Relaxed structures: amorphous SiO2/HfO2 with an oxide layer of 75% Ac and 25% Ta

Each slab has the added oxide between SiO2 below and HfO2 above. Learned potentials melted, quenched and relaxed it. DFT then relaxed only its middle, for up to 12 steps.

A slab (Ac6Hf24O110Si24Ta2), relaxed in r2SCAN:
166
Lattice="10.5 0 0 0 10.5 0 0 0 30" pbc="T T F"
O 7.008 1.477 5.377
O 7.602 4.289 5.41
O 7.91 9.407 5.463
O 3.692 1.853 5.578
O 8.846 6.849 5.636
O 3.615 4.779 5.678
O 2.352 7.379 5.753
O 5.194 10.15 5.781
O 0.074 8.82 5.986
Si 6.789 10.482 6.022
Si 7.038 2.917 6.147
O 2.514 9.981 6.079
Si 9.007 8.393 6.189
Si 3.836 0.393 6.331
Si 3.943 3.288 6.332
Si 7.943 5.652 6.283
Si 2.973 6.073 6.5
Si 1.629 8.667 6.474
O 6.534 6.389 6.595
O 5.534 3.272 6.688
O 8.116 2.613 7.313
O 1.665 5.462 7.252
O 4.109 6.675 7.506
O 2.869 3.189 7.562
O 8.678 5.124 7.647
O 6.96 10.434 7.643
O 8.649 8.45 7.787
O 3.984 0.674 7.937
O 0.127 3.354 7.865
Si 5.672 6.67 7.926
Si 1.584 4.051 8.03
O 1.655 8.47 8.1
Si 9.042 3.619 8.161
O 6.181 8.06 8.622
Si 7.398 9.168 8.563
O 5.913 5.393 8.894
Si 3.833 0.29 9.538
O 1.53 4.429 9.609
O 8.837 3.407 9.73
Si 1.885 8.254 9.689
O 4.791 3.551 10.05
O 2.919 9.521 9.961
O 2.509 6.778 10.106
O 7.714 9.659 10.09
O 5.306 10.43 10.065
O 3.184 1.572 10.381
Si 5.656 4.87 10.383
O 0.522 8.582 10.42
Si 2.063 5.358 10.839
Si 3.824 2.881 11.147
Si 6.389 9.811 11.113
Si 8.459 3.962 11.194
O 6.904 4.317 11.233
O 4.974 6.021 11.271
Ac 10.335 0.009 11.405
O 2.905 4.142 11.609
O 9.206 5.301 11.652
O 6.049 8.377 11.745
O 1.136 5.852 12.054
O 6.566 0.489 12.209
O 8.831 2.728 12.184
O 4.695 2.432 12.447
Si 5.223 7.135 12.452
O 8.885 9.528 12.718
O 4.114 10.43 12.829
Si 10.272 5.586 12.867
O 3.762 7.74 12.872
Si 5.288 1.034 13.089
O 1.087 9.094 13.29
O 10.496 1.576 13.695
Si 9.46 2.851 13.718
O 10.336 4.206 13.733
O 5.966 6.487 13.715
Ta 2.919 9.252 13.742
O 9.844 6.753 13.854
Hf 9.576 8.686 14.264
O 2.25 0.547 14.586
O 5.68 1.276 14.609
O 8.31 2.762 14.819
Si 0.759 0.955 15.053
Ac 6.038 4.119 15.124
O 7.962 8.93 15.353
O 3.608 8.969 15.413
O 10.314 10.202 15.486
O 3.693 3.338 15.692
Ac 5.879 7.788 15.963
O 0.813 2.017 16.227
O 4.246 5.861 16.172
Ac 7.901 0.686 16.378
Ac 3.832 0.944 16.555
O 6.043 2.511 16.977
Ta 3.315 4.549 17.059
O 6.706 5.721 17.091
O 5.982 9.951 17.152
O 1.535 5.126 17.323
O 3.263 2.916 18.306
Ac 0.725 2.599 18.542
O 2.083 0.385 18.608
O 9.851 0.428 18.723
O 9.741 4.621 18.739
O 4.575 4.774 18.67
O 7.274 7.927 18.723
O 4.818 7.814 18.835
O 9.982 7.878 18.777
Hf 5.756 2.569 18.908
Hf 0.604 6.142 18.889
O 4.692 0.723 18.97
Hf 6.183 6.08 18.959
O 2.01 7.726 18.993
O 7.233 1.168 19.109
Hf 6.014 9.557 19.168
Hf 0.838 9.439 19.269
O 7.003 4.019 19.478
O 1.892 5.256 20.073
Hf 8.599 7.853 20.321
Hf 8.732 0.687 20.373
Hf 3.237 0.789 20.39
Hf 3.424 4.139 20.418
Hf 8.695 4.491 20.418
Hf 3.499 7.824 20.383
O 2.16 2.46 20.638
O 7.473 6.181 20.564
O 7.473 9.577 20.62
O 9.544 2.566 20.73
O 4.8 2.561 20.827
O 9.997 6.165 20.822
O 2.188 9.539 20.775
O 4.716 9.477 20.84
O 4.545 6.05 20.867
O 10.014 9.531 20.876
O 3.548 0.807 22.524
O 8.797 0.79 22.523
O 3.548 4.301 22.517
O 8.797 4.291 22.518
O 3.547 7.809 22.521
O 8.797 7.793 22.521
O 0.827 0.8 22.719
O 6.077 0.798 22.717
O 0.827 4.298 22.719
O 6.077 4.298 22.713
O 0.825 7.803 22.721
O 6.077 7.801 22.715
Hf 4.962 2.549 23.002
Hf 10.213 2.547 23.005
Hf 4.965 6.05 22.999
Hf 10.215 6.047 23.004
Hf 10.211 9.55 23.008
Hf 4.96 9.55 23.006
Hf 2.297 0.803 24.111
Hf 7.546 0.793 24.108
Hf 2.302 4.301 24.106
Hf 7.55 4.293 24.103
Hf 2.299 7.803 24.108
Hf 7.548 7.794 24.106
O 6.401 2.546 24.53
O 8.842 2.542 24.476
O 1.152 2.552 24.535
O 3.595 2.556 24.479
O 6.404 6.047 24.527
O 8.847 6.037 24.476
O 1.157 6.052 24.53
O 3.598 6.053 24.471
O 6.4 9.546 24.534
O 8.842 9.539 24.482
O 1.15 9.555 24.537
O 3.593 9.554 24.481

A slab (Ac6Hf24O110Si24Ta2), relaxed in r2SCAN:
166
Lattice="10.5 0 0 0 10.5 0 0 0 30" pbc="T T F"
O 9.705 2.914 5.435
O 0.666 5.363 5.353
O 2.442 7.147 5.722
O 4.953 0.424 5.793
O 10.183 0.298 5.862
O 7.594 1.298 5.873
O 0.193 8.203 5.959
O 2.316 9.972 5.959
Si 9.18 1.547 6.211
Si 10.303 4.247 6.168
O 4.221 5.457 6.201
Si 0.956 6.766 6.176
O 5.508 2.968 6.329
O 4.506 8.368 6.421
Si 0.749 9.684 6.425
Si 6.073 1.426 6.475
O 6.653 5.391 6.466
Si 3.874 9.891 6.496
O 9.153 5.271 6.627
Si 3.725 6.947 6.658
Si 5.353 4.503 6.846
O 0.578 3.699 7.49
Si 7.882 5.614 7.472
O 9.308 1.839 7.81
O 0.909 6.389 7.775
O 6.154 0.969 8.041
O 7.91 7.113 8.122
O 0.769 9.697 8.058
O 3.804 10.355 8.06
O 3.369 6.848 8.255
O 5.13 4.514 8.467
Si 10.492 2.656 8.585
O 7.689 4.542 8.693
Si 4.909 0.551 9.01
O 1.204 1.643 8.963
Si 2.011 6.292 8.961
Si 0.938 0.058 9.43
Si 6.309 4.835 9.528
O 2.367 4.846 9.688
Si 7.536 7.303 9.669
O 4.637 1.968 9.795
O 10.075 3.502 9.898
O 6.174 6.431 9.929
O 7.738 8.843 10.085
O 1.575 7.255 10.191
O 2.188 10.101 10.32
O 4.899 10.066 10.307
O 10.025 10.327 10.271
O 8.621 6.414 10.452
O 6.297 3.845 10.77
Si 5.239 2.67 11.131
Si 8.85 9.536 11.077
Si 2.733 4.422 11.234
Si 3.539 9.916 11.254
Si 10.45 3.896 11.423
Si 2.315 7.339 11.633
O 3.632 8.298 11.592
O 3.966 3.498 11.719
O 1.501 3.507 11.788
O 10.479 5.497 11.764
Si 9.306 6.619 11.868
O 9.533 8.273 11.942
O 2.953 5.844 12.008
O 7.979 10.451 12.074
O 6.006 1.741 12.186
O 9.496 3.055 12.37
O 3.395 0.325 12.546
O 1.531 7.793 12.919
Si 7.01 0.823 13.093
O 8.412 6.218 13.125
O 0.089 0.718 13.274
Si 9.644 1.991 13.604
O 8.086 1.699 13.953
O 6.236 7.937 14.117
O 6.19 0.031 14.187
Ac 2.27 1.645 14.292
Ac 3.83 7.274 14.415
Ac 0.045 8.907 14.453
O 5.817 5.385 14.691
Ta 7.336 6.48 14.7
O 10.396 2.661 14.856
O 1.387 7.002 15.478
O 8.714 7.825 15.486
O 1.786 10.154 15.471
Hf 6.265 9.261 15.774
O 8.253 5.311 16.045
O 4.299 9.196 16.09
O 1.683 3.961 16.352
O 3.668 5.955 16.387
O 6.626 7.277 16.609
Ta 1.829 5.765 16.794
O 2.999 1.618 16.884
Ac 9.506 3.435 16.975
O 7.397 10.205 16.98
Ac 5.851 4.944 17.216
Hf 2.754 10.08 17.236
Hf 8.694 7.062 17.45
O 0.03 5.713 17.834
O 10.054 8.437 17.932
O 7.34 2.951 18.009
Hf 2.569 2.983 18.268
O 2.385 8.319 18.276
O 0.999 0.132 18.596
O 2.401 5.173 18.588
O 7.928 5.401 18.69
O 4.227 10.206 18.72
O 4.367 3.683 18.808
O 0.63 3.148 18.988
O 4.912 6.706 19.215
O 7.735 7.827 19.182
Ac 7.632 10.23 19.284
Hf 0.676 8.577 19.559
Hf 3.85 8.302 19.842
O 2.621 1.742 19.919
O 9.079 1.791 19.866
Hf 7.526 3.13 19.939
Hf 0.721 5.197 19.921
Hf 4.003 5.216 20.138
Hf 0.509 1.232 20.161
O 6.114 1.683 20.208
O 10.032 6.879 20.204
Hf 4.358 0.826 20.393
Hf 8.052 6.345 20.411
O 2.464 6.83 20.419
O 9.876 9.839 20.553
O 9.27 4.474 20.652
O 6.116 4.639 20.66
O 5.525 9.515 20.678
O 2.446 9.622 20.694
O 2.324 4.229 20.769
O 0.678 2.843 22.28
O 4.181 2.841 22.275
O 7.68 2.845 22.275
O 0.687 8.094 22.262
O 4.181 8.092 22.273
O 7.68 8.095 22.266
O 0.685 0.124 22.459
O 4.186 0.12 22.472
O 7.683 0.122 22.466
O 0.686 5.369 22.464
O 4.184 5.368 22.465
O 7.684 5.372 22.463
Hf 9.434 9.509 22.745
Hf 2.435 4.253 22.759
Hf 5.934 4.255 22.754
Hf 9.433 4.257 22.759
Hf 2.433 9.506 22.751
Hf 5.934 9.507 22.756
Hf 0.687 6.846 23.848
Hf 0.683 1.588 23.86
Hf 4.185 1.592 23.861
Hf 7.684 1.593 23.859
Hf 4.185 6.839 23.855
Hf 7.685 6.844 23.851
O 2.433 2.885 24.235
O 5.932 2.886 24.23
O 9.427 2.889 24.237
O 2.428 8.137 24.226
O 5.937 8.135 24.228
O 9.435 8.14 24.216
O 2.43 0.443 24.279
O 5.936 0.443 24.287
O 9.436 0.445 24.276
O 2.436 5.695 24.28
O 5.935 5.693 24.279
O 9.436 5.7 24.278

A slab (Ac6Hf24O110Si24Ta2), relaxed in r2SCAN:
166
Lattice="10.5 0 0 0 10.5 0 0 0 30" pbc="T T F"
O 9.567 7.525 5.121
O 6.724 8.22 5.1
O 1.742 6.793 5.577
O 4.538 7.1 5.621
Si 8.147 7.855 5.889
Si 5.357 8.448 6.038
Si 0.199 6.823 6.099
O 7.968 3.675 6.27
O 10.166 5.298 6.349
Si 3.17 6.574 6.349
O 4.016 9.436 6.38
O 5.403 3.307 6.55
O 6.979 1.038 6.562
O 3.407 5.007 6.601
O 7.877 6.436 6.734
O 8.493 9.266 6.671
Si 6.842 2.643 6.898
Si 8.683 5.002 6.955
O 6.141 8.973 7.395
Si 7.304 10.127 7.383
Si 4.506 4.257 7.516
O 0.11 7.643 7.501
O 3.148 7.397 7.754
Si 3.329 9.028 7.829
O 1.824 9.548 8.078
O 5.345 5.358 8.43
O 6.963 2.756 8.508
O 3.683 3.305 8.528
O 8.854 4.557 8.528
Si 0.592 8.653 8.665
O 7.638 0.006 8.909
O 4.172 9.455 9.144
O 10.077 9.801 9.148
O 9.391 1.949 9.155
Si 8.37 3.195 9.252
Si 9.033 0.424 9.643
O 0.992 7.723 9.94
Si 5.575 5.544 10.004
O 4.665 1.389 10.146
Si 4.081 2.906 10.079
O 7.12 5.855 10.239
Si 4.274 10.346 10.507
O 5.127 4.086 10.645
O 9.6 6.102 10.637
O 8.318 3.636 10.801
O 1.618 5.197 10.792
O 4.838 6.773 10.763
Si 0.659 6.487 10.959
O 2.845 2.971 11.099
Si 8.324 5.233 11.149
O 8.843 0.431 11.242
O 5.471 9.475 11.218
O 2.992 10.296 11.51
Si 5.13 8.003 11.83
Si 2.196 4.19 11.96
O 0.636 6.939 12.495
O 8.025 5.547 12.669
O 3.735 8.107 12.659
Si 8.663 0.91 12.828
O 1.018 3.593 12.884
O 3.216 4.962 12.934
O 6.29 7.637 12.867
Ac 8.851 7.954 12.866
Si 3.045 9.639 13.064
O 7.664 2.16 13.166
O 10.146 1.398 13.332
Ac 5.668 5.155 13.53
O 8.049 10.122 13.537
O 1.742 9.142 13.841
Si 0.18 2.788 14.015
O 4.141 10.397 13.953
O 9.399 3.73 14.352
Ac 2.195 6.763 14.428
Si 7.993 2.955 14.589
O 6.75 3.81 15.016
O 4.572 6.548 15.128
O 8.434 7.921 15.13
Ac 5.951 9.354 15.086
O 0.968 2.561 15.4
O 8.376 1.792 15.7
O 1.415 4.932 16.523
O 5.683 1.051 16.77
Si 1.203 3.339 16.853
O 9.502 6.188 16.976
O 6.711 7.061 17.027
O 2.576 7.209 17.034
Ta 8.467 7.759 16.984
O 7.626 9.782 16.951
Hf 4.693 6.628 17.139
O 4.724 8.721 17.171
Ta 7.515 1.258 17.275
O 2.614 2.636 17.354
O 4.923 4.513 17.444
O 10.286 8.55 17.571
Hf 0.8 6.542 17.746
Hf 4.552 2.554 17.807
O 10.457 3.186 17.919
O 6.911 2.906 17.97
Ac 2.601 9.568 18.148
O 8.202 0.658 19.067
O 4.223 0.801 19.052
O 8.235 8.177 19.147
O 5.174 6.288 19.16
Ac 6.049 9.413 19.22
O 0.802 0.209 19.307
Hf 6.298 4.527 19.318
O 0.701 5.343 19.329
O 8.114 5.529 19.292
O 1.151 7.896 19.501
Hf 9.573 4.061 19.588
Hf 9.953 9.206 19.653
O 4.91 3.138 19.766
O 3.883 8.461 19.993
O 7.696 3.274 20.323
O 2.514 2.647 20.793
O 10.003 2.573 20.818
Hf 4.194 1.594 20.94
Hf 7.979 6.826 20.916
Hf 1.094 1.337 20.953
Hf 8.113 1.482 20.958
Hf 0.903 6.527 20.981
Hf 4.566 6.921 20.967
O 6.234 0.621 21.25
O 9.766 7.871 21.186
O 6.37 7.992 21.166
O 6.257 5.403 21.328
O 9.668 0.057 21.369
O 9.73 5.31 21.397
O 2.781 5.885 21.38
O 2.764 0.171 21.469
O 0.993 1.365 23.072
O 4.505 1.366 23.069
O 7.998 1.372 23.069
O 1.002 6.614 23.064
O 4.497 6.617 23.066
O 7.997 6.62 23.063
O 0.999 4.085 23.26
O 4.498 4.087 23.256
O 7.998 4.092 23.264
O 0.996 9.337 23.261
O 4.497 9.339 23.265
O 7.997 9.342 23.26
Hf 2.748 5.203 23.547
Hf 6.247 5.206 23.546
Hf 9.749 5.204 23.547
Hf 2.747 10.451 23.552
Hf 6.247 10.457 23.553
Hf 9.747 10.457 23.553
Hf 0.996 7.865 24.65
Hf 7.996 7.87 24.648
Hf 0.997 2.618 24.654
Hf 4.499 2.62 24.651
Hf 7.998 2.619 24.655
Hf 4.497 7.866 24.652
O 2.75 1.323 25.021
O 6.252 1.325 25.029
O 9.745 1.324 25.029
O 2.748 6.571 25.022
O 6.247 6.574 25.021
O 9.75 6.573 25.018
O 2.748 3.765 25.077
O 6.245 3.768 25.075
O 9.749 3.767 25.078
O 2.744 9.013 25.08
O 6.248 9.015 25.078
O 9.745 9.014 25.077

A slab (Ac6Hf24O110Si24Ta2), relaxed in r2SCAN:
166
Lattice="10.5 0 0 0 10.5 0 0 0 30" pbc="T T F"
O 8.241 4.316 5.224
O 0.232 5.026 5.343
O 5.349 4.508 5.356
O 10.277 2.437 5.746
O 2.716 5.594 5.757
O 0.695 7.567 5.814
Si 9.689 3.949 5.929
Si 6.854 4.629 6.039
O 0.072 10.287 5.992
O 8.18 1.117 6.186
Si 1.188 6.043 6.161
O 2.595 9.152 6.173
Si 3.985 4.705 6.282
O 5.634 1.477 6.406
Si 9.772 1.103 6.544
O 3.477 3.138 6.521
O 6.851 6.189 6.548
Si 0.996 9.025 6.48
O 5.046 8.304 6.985
Si 7.044 1.832 7.101
Si 4.295 1.884 7.218
O 6.988 3.467 7.19
Si 3.743 9.258 7.322
O 3.729 0.395 7.535
O 4.532 5.652 7.533
Si 5.669 6.847 7.488
O 9.613 4.097 7.557
O 0.929 5.877 7.772
O 0.747 9.041 8.091
O 9.845 1.242 8.195
O 7.288 1.22 8.597
O 4.702 2.615 8.602
Si 10.188 5.199 8.595
O 3.22 8.6 8.715
O 8.946 6.193 8.88
O 6.398 7.083 8.913
Si 8.714 1.288 9.403
Si 1.745 8.871 9.395
O 2.74 3.814 9.752
O 0.142 4.325 9.834
Si 7.617 6.452 9.787
Si 3.987 2.794 9.995
O 1.387 7.483 10.171
O 8.544 2.63 10.32
O 9.082 0.131 10.512
O 3.477 1.359 10.487
O 6.938 5.175 10.51
O 1.651 10.125 10.466
Si 1.42 3.887 10.663
O 4.996 3.417 11.043
O 8.2 7.403 10.964
Si 2.188 0.912 11.369
O 1.333 2.401 11.39
Si 5.976 4.519 11.639
Si 1.518 6.811 11.642
O 1.561 5.152 11.696
Si 8.424 2.921 11.919
Si 9.228 0.148 12.166
O 2.918 7.249 12.308
Si 9.023 7.611 12.327
O 5.081 5.574 12.443
O 0.12 7.308 12.357
O 7.021 3.608 12.513
O 9.606 3.776 12.479
O 8.201 1.395 12.606
O 8.649 9.17 12.724
O 0.119 0.402 12.876
O 2.773 0.655 12.861
Si 3.917 6.356 13.325
O 8.357 6.682 13.491
Ac 0.936 3.554 14.006
O 2.854 5.438 14.133
O 5.46 0.27 14.173
O 4.679 7.311 14.345
Ta 3.578 0.595 14.628
O 4.199 2.531 14.739
Ac 6.605 8.801 14.768
Ac 7.099 2.141 14.939
Si 8.781 6.043 14.956
O 10.303 5.601 15.148
O 2.875 9.5 15.158
O 2.046 1.679 15.382
O 9.635 2.582 15.383
O 8.061 0.088 15.456
O 7.721 4.867 15.505
Ac 0.04 0.172 15.607
O 8.186 7.221 15.934
Ac 2.194 6.858 16.066
Ta 3.404 2.9 16.423
O 1.956 4.125 16.397
O 0.262 8.225 16.587
O 4.129 0.951 16.691
O 4.816 4.067 16.986
Hf 6.913 6.005 17.051
O 5.535 7.421 17.171
Ac 10.101 3.877 17.487
O 0.404 1.574 17.75
O 0.96 6.164 18.188
O 8.497 6.373 18.356
Hf 10.146 7.775 18.413
O 3.184 2.55 18.522
O 6.71 4.736 18.553
O 3.237 9.312 18.565
O 8.613 9.429 18.64
Hf 4.332 0.634 18.68
O 8.532 2.284 18.663
O 3.679 5.949 18.798
O 0.583 9.573 18.785
Hf 4.617 7.848 18.982
Hf 9.787 0.648 19.107
Hf 4.764 4.063 19.132
O 5.656 2.115 19.23
O 5.726 9.747 19.162
O 0.906 4.071 19.817
Hf 1.962 5.863 20.004
O 6.19 7.408 20.095
Hf 1.971 2.47 20.24
Hf 7.361 2.637 20.224
Hf 7.521 5.81 20.222
O 0.868 7.585 20.239
Hf 7.405 9.192 20.197
Hf 1.937 9.37 20.218
O 3.33 0.671 20.518
O 0.706 0.889 20.529
O 8.248 0.649 20.668
O 3.322 4.11 20.675
O 8.666 4.189 20.681
O 6.037 4.272 20.712
O 8.635 7.62 20.696
O 3.373 7.768 20.664
O 2.185 2.426 22.327
O 7.434 2.42 22.328
O 2.184 5.921 22.327
O 7.434 5.924 22.327
O 2.183 9.42 22.326
O 7.433 9.423 22.328
O 4.713 2.421 22.525
O 9.964 2.421 22.523
O 4.713 5.923 22.522
O 9.962 5.917 22.524
O 4.714 9.422 22.524
O 9.96 9.42 22.524
Hf 3.601 0.671 22.808
Hf 8.849 0.671 22.81
Hf 3.599 4.172 22.81
Hf 8.849 4.169 22.81
Hf 3.599 7.673 22.809
Hf 8.848 7.669 22.809
Hf 0.937 2.421 23.913
Hf 6.186 2.421 23.914
Hf 0.936 5.918 23.913
Hf 6.185 5.922 23.912
Hf 0.935 9.419 23.911
Hf 6.187 9.421 23.915
O 2.233 0.673 24.279
O 5.041 0.671 24.339
O 7.484 0.674 24.285
O 10.292 0.671 24.336
O 2.233 4.174 24.285
O 5.04 4.173 24.337
O 7.481 4.172 24.282
O 10.29 4.169 24.34
O 2.234 7.671 24.284
O 5.042 7.674 24.336
O 7.484 7.672 24.285
O 10.292 7.669 24.334

A slab (Ac6Hf24O110Si24Ta2), relaxed in r2SCAN:
166
Lattice="10.5 0 0 0 10.5 0 0 0 30" pbc="T T F"
O 6.974 1.133 5.285
O 1.548 0.157 5.509
O 4.211 0.313 5.465
O 9.504 0.503 5.475
O 8.792 3.213 5.474
Si 8.408 1.641 5.873
O 10.424 8.464 6.002
Si 5.689 0.572 6.135
O 9.564 5.928 6.123
Si 2.854 0.858 6.181
Si 0.152 10.073 6.168
O 3.076 2.492 6.256
Si 8.686 4.574 6.42
O 7.142 5.053 6.401
O 6.045 9.573 6.63
Si 9.586 7.378 6.9
O 4.683 4.481 7.018
O 8.088 7.968 6.999
O 5.433 1.809 7.172
Si 4.251 2.934 7.318
O 8.391 1.663 7.508
Si 5.97 5.375 7.465
O 5.741 6.997 7.544
Si 6.633 8.383 7.542
O 2.651 0.529 7.791
O 0.504 2.255 7.846
O 0.215 10.229 7.804
O 9.149 4.119 7.914
Si 9.465 2.589 8.31
Si 1.196 0.878 8.425
O 10.138 7.206 8.433
O 3.826 2.789 8.857
O 6.43 4.784 8.901
O 6.766 9.087 8.984
O 9.268 2.228 9.847
O 1.258 0.658 10.037
Si 0.176 7.333 9.957
O 1.287 8.523 10.088
Si 3.744 3.078 10.424
O 0.89 5.944 10.395
Si 6.525 9.729 10.429
O 6.901 0.857 10.474
Si 6.33 4.829 10.515
O 2.275 3.717 10.743
O 4.919 9.718 10.653
Si 8.424 1.278 10.837
O 9.155 10.359 10.803
O 4.972 3.998 10.915
O 7.727 4.051 10.868
O 9.513 7.683 11.048
Si 1.316 9.842 11.025
O 3.899 1.678 11.181
O 6.295 6.198 11.311
Si 1.234 4.757 11.428
O 7.338 8.947 11.605
Si 4.136 0.185 11.674
O 10.32 4.063 11.868
Si 9.076 9.066 11.857
O 2.667 10.036 11.921
Si 8.734 3.758 12.092
O 8.567 2.092 12.28
O 0.269 9.649 12.271
O 2.016 5.277 12.778
O 4.995 0.205 13.034
O 8.1 4.464 13.379
Ac 6.824 6.695 13.495
O 8.77 8.822 13.497
O 2.684 2.598 13.754
O 4.866 4.682 13.905
Ta 3.052 4.322 14.082
Ac 1.161 0.664 14.331
Si 4.825 10.244 14.595
Ac 6.712 2.989 14.802
O 5.68 8.837 14.807
O 3.223 10.007 14.833
O 9.082 6.777 15.005
Si 9.363 8.362 14.962
O 0.372 8.858 15.203
O 5.433 0.978 15.428
O 2.216 4.806 15.714
O 9.804 0.732 15.961
O 6.817 5.057 15.972
O 9.266 3.441 16.221
Ac 2.592 8.03 16.213
O 8.248 8.869 16.16
O 4.75 6.841 16.424
O 1.787 2.069 16.498
O 4.298 3.542 16.568
Si 9.232 1.986 16.822
Hf 6.041 8.332 16.833
O 7.693 1.437 17.032
Ac 9.242 5.69 17.157
O 4.607 9.479 17.217
Ta 2.301 3.566 17.329
Hf 5.373 5.103 17.317
O 1.056 6.594 17.33
Hf 8.788 10.089 17.72
Ac 5.145 1.331 17.917
O 6.677 6.694 18.244
O 9.884 1.518 18.305
O 10.146 8.824 18.338
O 6.338 3.645 18.42
O 0.689 4.111 18.468
O 3.409 5.224 18.54
O 7.03 9.386 18.477
O 2.896 8.163 18.75
O 3.169 2.693 18.852
Hf 1.845 6.473 19.112
O 10.321 6.419 19.698
O 6.892 1.289 19.802
O 8.226 4.983 20.141
O 4.732 10.362 20.071
Hf 10.398 1.247 20.218
Hf 6.761 6.511 20.229
O 8.967 10.245 20.227
O 1.3 10.275 20.222
Hf 6.896 3.282 20.268
Hf 3.588 4.03 20.344
Hf 10.196 8.49 20.272
Hf 3.09 9.313 20.339
Hf 10.401 4.454 20.428
O 5.383 5.097 20.429
Hf 6.71 9.925 20.427
O 1.844 5.108 20.701
O 8.93 2.648 20.83
O 5.383 7.944 20.828
O 1.228 2.615 20.862
O 5.01 2.654 20.931
O 1.611 7.817 20.89
O 8.321 7.821 20.855
O 3.328 3.887 22.496
O 6.84 3.885 22.499
O 10.336 3.887 22.499
O 3.332 9.135 22.491
O 6.84 9.135 22.493
O 10.335 9.136 22.492
O 3.331 1.358 22.691
O 6.836 1.357 22.688
O 10.333 1.359 22.694
O 3.334 6.607 22.692
O 6.832 6.606 22.688
O 10.332 6.606 22.692
Hf 1.582 2.474 22.983
Hf 5.083 2.472 22.975
Hf 8.585 2.476 22.981
Hf 1.582 7.721 22.974
Hf 5.084 7.722 22.976
Hf 8.583 7.723 22.974
Hf 3.332 5.135 24.083
Hf 6.833 5.138 24.082
Hf 10.332 5.136 24.085
Hf 3.332 10.383 24.078
Hf 6.835 10.387 24.078
Hf 10.333 10.383 24.079
O 5.08 3.841 24.447
O 1.585 9.086 24.448
O 5.084 9.09 24.447
O 8.586 9.09 24.449
O 1.582 1.029 24.509
O 5.084 1.031 24.501
O 8.582 1.033 24.508
O 1.585 3.84 24.459
O 8.588 3.841 24.457
O 1.581 6.283 24.506
O 5.084 6.283 24.509
O 8.579 6.285 24.506
